Relaxed surfaces of CrV3N4 (P-6m2)

Miller indices refer to the conventional cell with roughly a = 5.5 Å, c = 2.6 Å. A slab's termination, or an adsorbate's site, needn't be the most stable one. Unless it was free, the lattice is the bulk crystal's, which may come from another functional.

A (10-10) slab (3 Cr, 12 N and 9 V atoms), relaxed in r2SCAN with the first 8 atoms held:
24
Lattice="2.6118 0 0 0 5.429 0 0 0 27.1064" pbc="T T F"
V 0 0 11.982
Cr 0 2.715 11.982
N 1.306 1.365 12.761
N 1.306 4.064 12.761
V 0 1.357 14.333
V 0 4.072 14.333
N 1.306 0 15.125
N 1.306 2.715 15.116
V 0 2.715 7.327
Cr 0 0 7.409
N 1.306 1.358 8.025
N 1.306 4.072 8.025
V 0 1.362 9.635
V 0 4.067 9.635
N 1.306 0 10.419
N 1.306 2.715 10.427
Cr 0 0 16.684
V 0 2.715 16.687
N 1.306 1.345 17.455
N 1.306 4.084 17.455
V 0 1.355 19.078
V 0 4.074 19.078
N 1.306 0 19.69
N 1.306 2.715 19.685

A (30-31) slab (8 Cr, 32 N and 24 V atoms), relaxed in r2SCAN with the first 24 atoms held:
64
Lattice="5.429 0 0 2.7145 9.1379 0 0 0 24.6499" pbc="T T F"
N 5.429 1.747 10.643
V 1.357 3.27 10.643
V 4.072 3.27 10.643
N 2.715 1.742 10.651
N 4.079 7.437 11.312
N 6.779 7.437 11.312
V 2.715 8.958 11.315
Cr 5.429 8.958 11.315
N 2.715 3.982 11.994
N 5.429 3.986 11.987
V 4.072 5.509 11.987
V 6.786 5.509 11.987
N 1.365 0.539 12.655
N 4.064 0.539 12.655
Cr 2.715 2.06 12.659
V 5.429 2.06 12.659
N 2.715 6.221 13.338
N 5.429 6.226 13.331
V 4.072 7.749 13.331
V 6.786 7.749 13.331
N 1.365 2.779 13.999
N 4.064 2.779 13.999
Cr 2.715 4.3 14.003
V 5.429 4.3 14.003
N 1.35 0.675 7.34
N 4.08 0.675 7.34
V 2.715 2.009 7.339
Cr 5.429 2.049 7.443
N 2.715 6.467 7.984
N 5.429 6.455 8.048
V 4.075 7.859 8.029
V 6.783 7.859 8.029
N 1.368 3.018 8.53
N 4.061 3.018 8.53
V 2.715 4.524 8.591
Cr 5.429 4.465 8.667
V 1.365 1.011 9.304
V 4.064 1.011 9.304
N 2.715 8.62 9.333
N 5.429 8.614 9.341
N 4.068 5.183 9.964
N 6.79 5.183 9.964
V 2.715 6.714 9.965
Cr 5.429 6.712 9.97
V 1.358 0.877 14.682
V 4.071 0.877 14.682
N 2.715 8.461 14.663
N 5.429 8.474 14.68
N 4.062 5.027 15.304
N 6.796 5.027 15.304
Cr 2.715 6.56 15.311
V 5.429 6.567 15.328
N 2.715 1.527 16.044
N 5.429 1.499 16.038
V 1.355 3.079 16.098
V 4.074 3.079 16.098
Cr 2.715 8.739 16.569
V 5.429 8.769 16.621
N 4.054 7.265 16.685
N 6.804 7.265 16.685
V 4.064 5.364 17.236
V 6.794 5.364 17.236
N 2.715 4.021 17.257
N 5.429 4.033 17.257

A (20-21) slab (6 Cr, 24 N and 18 V atoms), relaxed in r2SCAN with the first 16 atoms held:
48
Lattice="5.429 0 0 2.7145 7.028 0 0 0 23.5909" pbc="T T F"
N 2.715 0.809 10.784
N 5.429 0.815 10.778
N 4.079 4.332 10.775
N 6.779 4.332 10.775
V 1.357 2.31 11.069
V 4.072 2.31 11.069
V 2.715 5.824 11.069
Cr 5.429 5.824 11.069
N 2.715 2.751 12.531
N 5.429 2.756 12.525
N 4.079 6.273 12.522
N 6.779 6.273 12.522
Cr 2.715 0.737 12.816
V 5.429 0.737 12.816
V 4.072 4.251 12.816
V 6.786 4.251 12.816
N 1.344 0.527 7.326
N 4.085 0.527 7.326
N 2.715 4.026 7.309
N 5.429 3.999 7.372
V 2.715 1.892 7.589
V 4.073 5.39 7.614
V 6.785 5.39 7.614
Cr 5.429 1.887 7.66
N 1.367 2.387 9.041
N 4.062 2.387 9.041
N 2.715 5.89 9.035
N 5.429 5.888 9.043
V 1.363 0.368 9.296
V 4.066 0.368 9.296
V 2.715 3.882 9.294
Cr 5.429 3.883 9.307
N 1.366 1.179 14.273
N 4.063 1.179 14.273
N 2.715 4.682 14.267
N 5.429 4.691 14.287
Cr 2.715 2.688 14.557
V 5.429 2.69 14.578
V 4.071 6.207 14.584
V 6.787 6.207 14.584
N 1.374 3.105 16.033
N 4.055 3.105 16.033
N 2.715 6.607 16.022
N 5.429 6.627 16.049
Cr 2.715 4.591 16.19
V 5.429 4.614 16.245
V 1.357 1.128 16.25
V 4.072 1.128 16.25

A (11-21) slab (6 Cr, 24 N and 18 V atoms), relaxed in r2SCAN with the first 16 atoms held:
48
Lattice="6.0246 0 0 -1.3139 5.8796 0 0 0 24.9167" pbc="T T F"
N 0.482 1.848 11.044
Cr 2.265 2.826 11.049
V 4.62 5.766 11.049
N 2.831 4.78 11.054
V 3.488 0.593 11.99
N 4.047 2.558 11.99
V -0.182 3.533 11.99
N 0.385 5.493 11.99
N 5.277 0.313 12.936
V 1.042 1.3 12.931
N 1.614 3.261 12.926
Cr 3.397 4.24 12.931
N 2.831 1.027 13.872
V 4.62 2.007 13.872
N -0.845 3.972 13.872
V 0.951 4.946 13.872
N 0.686 2.036 7.31
N 3.077 5.002 7.298
Cr 0.021 0.004 7.413
V 2.355 2.92 7.366
V 3.548 0.659 8.215
V -0.116 3.591 8.22
N 0.448 5.608 8.249
N 4.115 2.649 8.266
N 5.376 0.451 9.181
Cr 1.145 1.418 9.163
N 1.707 3.379 9.167
V 3.496 4.353 9.16
N 2.912 1.139 10.112
V 4.693 2.117 10.092
N -0.744 4.07 10.109
V 1.028 5.056 10.088
N 0.391 1.73 14.804
V 2.172 2.732 14.834
N 2.758 4.672 14.804
Cr 4.522 5.672 14.822
N 0.285 5.361 15.745
V 3.402 0.469 15.769
N 3.961 2.426 15.762
V -0.27 3.406 15.774
N 5.221 0.225 16.651
Cr 0.996 1.213 16.65
N 1.518 3.176 16.673
V 3.352 4.173 16.703
N 2.667 0.814 17.604
V 4.552 1.877 17.557
V 0.825 4.864 17.557
N 5.031 3.723 17.659

A (40-41) slab (10 Cr, 40 N and 30 V atoms), relaxed in r2SCAN with the first 32 atoms held:
80
Lattice="5.429 0 0 2.7145 11.4565 0 0 0 25.4652" pbc="T T F"
N 1.35 5.635 10.67
N 4.079 5.635 10.67
N 2.715 11.361 10.674
N 5.429 11.358 10.682
V 1.357 3.799 11.568
V 4.072 3.799 11.568
V 2.715 9.527 11.568
Cr 5.429 9.527 11.568
N 5.429 2.286 11.746
N 4.079 8.016 11.742
N 6.779 8.016 11.742
N 2.715 2.283 11.754
Cr 2.715 0.452 12.639
V 5.429 0.452 12.639
V 4.072 6.18 12.639
V 6.786 6.18 12.639
N 2.715 4.665 12.826
N 5.429 4.668 12.818
N 4.079 10.398 12.814
N 6.779 10.398 12.814
Cr 2.715 2.834 13.711
V 5.429 2.834 13.711
V 4.072 8.562 13.711
V 6.786 8.562 13.711
N 1.365 1.323 13.886
N 4.064 1.323 13.886
N 2.715 7.046 13.898
N 5.429 7.05 13.89
Cr 2.715 5.216 14.783
V 5.429 5.216 14.783
V 4.072 10.944 14.783
V 6.786 10.944 14.783
V 5.429 11.182 7.354
N 4.063 9.871 7.524
N 6.795 9.871 7.524
Cr 2.715 11.246 7.452
N 1.368 0.856 8.419
N 4.061 0.856 8.419
V 2.715 2.333 8.407
V 4.076 8.042 8.434
V 6.782 8.042 8.434
Cr 5.429 2.284 8.479
N 2.715 6.658 8.548
N 5.429 6.651 8.614
V 2.715 4.821 9.374
V 4.08 10.458 9.439
V 6.779 10.458 9.439
N 1.358 3.308 9.525
N 4.071 3.308 9.525
Cr 5.429 4.776 9.459
N 2.715 8.949 9.644
N 5.429 8.945 9.654
V 1.363 1.417 10.481
V 4.066 1.417 10.481
V 2.715 7.14 10.496
Cr 5.429 7.141 10.501
N 2.715 9.413 14.948
N 1.369 3.703 14.953
N 4.061 3.703 14.953
N 5.429 9.427 14.965
Cr 2.715 7.612 15.815
V 5.429 7.621 15.831
V 1.357 1.86 15.93
V 4.072 1.86 15.93
N 4.062 6.095 15.987
N 6.797 6.095 15.987
N 2.715 0.295 16.052
N 5.429 0.261 16.051
Cr 2.715 9.917 16.809
V 5.429 9.954 16.857
N 2.715 2.817 16.998
N 5.429 2.815 17.001
V 1.359 4.246 16.955
V 4.07 4.246 16.955
N 4.054 8.471 17.103
N 6.804 8.471 17.103
V 4.066 6.645 17.869
V 6.792 6.645 17.869
N 2.715 5.351 18.057
N 5.429 5.365 18.054

A (11-20) slab (4 Cr, 16 N and 12 V atoms), relaxed in r2SCAN:
32
Lattice="2.6118 0 0 0 9.4034 0 0 0 25.4328" pbc="T T F"
N 1.306 5.62 7.39
V 0 6.986 7.403
V 0 4.672 8.621
N 1.306 3.217 8.714
N 1.306 7.843 8.65
Cr 0 9.275 8.803
V 0 2.384 9.932
N 1.306 0.795 9.958
N 1.306 5.468 10.03
V 0 7.028 10.032
N 1.306 3.141 11.346
V 0 0.001 11.36
Cr 0 4.699 11.358
N 1.306 7.833 11.384
N 1.306 0.784 12.714
V 0 2.347 12.697
N 1.306 5.485 12.719
V 0 7.048 12.736
N 1.306 3.132 14.049
V 0 4.703 14.072
N 1.306 7.843 14.087
Cr 0 9.401 14.075
N 1.306 0.766 15.403
V 0 2.326 15.401
N 1.306 5.496 15.475
V 0 7.085 15.501
Cr 0 4.573 16.63
N 1.306 7.919 16.719
N 1.306 3.141 16.783
V 0 9.374 16.811
N 1.306 0.918 18.042
V 0 2.285 18.029

A (21-30) slab (6 Cr, 24 N and 18 V atoms), relaxed in r2SCAN with the first 24 atoms held:
48
Lattice="2.6118 0 0 0 14.3639 0 0 0 26.4152" pbc="T T F"
V 0 0.513 10.834
V 0 7.695 10.834
N 1.306 6.15 11.124
N 1.306 13.338 11.13
V 0 3.078 11.723
Cr 0 10.26 11.723
N 1.306 1.536 12.027
N 1.306 8.729 12.017
V 0 5.643 12.611
V 0 12.825 12.611
N 1.306 4.104 12.907
N 1.306 11.28 12.901
Cr 0 1.026 13.5
V 0 8.208 13.5
N 1.306 6.666 13.804
N 1.306 13.859 13.794
V 0 3.591 14.388
V 0 10.773 14.388
N 1.306 2.046 14.678
N 1.306 9.234 14.685
Cr 0 6.156 15.277
V 0 13.338 15.277
N 1.306 4.625 15.571
N 1.306 11.796 15.581
V 0 11.729 7.41
N 1.306 10.396 7.676
Cr 0 14.31 8.309
N 1.306 12.86 8.432
V 0 2.57 9.099
V 0 9.686 9.07
N 1.306 1.052 9.312
N 1.306 8.283 9.452
V 0 12.305 9.958
Cr 0 5.059 10.094
N 1.306 3.59 10.223
N 1.306 10.765 10.273
V 0 1.504 16.192
V 0 8.685 16.157
N 1.306 0.024 16.328
N 1.306 7.145 16.441
Cr 0 11.119 16.917
V 0 4.05 17.082
N 1.306 2.591 17.225
N 1.306 9.744 17.374
V 0 6.577 17.954
N 1.306 5.147 18.12
V 0 9.085 18.749
N 1.306 7.751 18.992
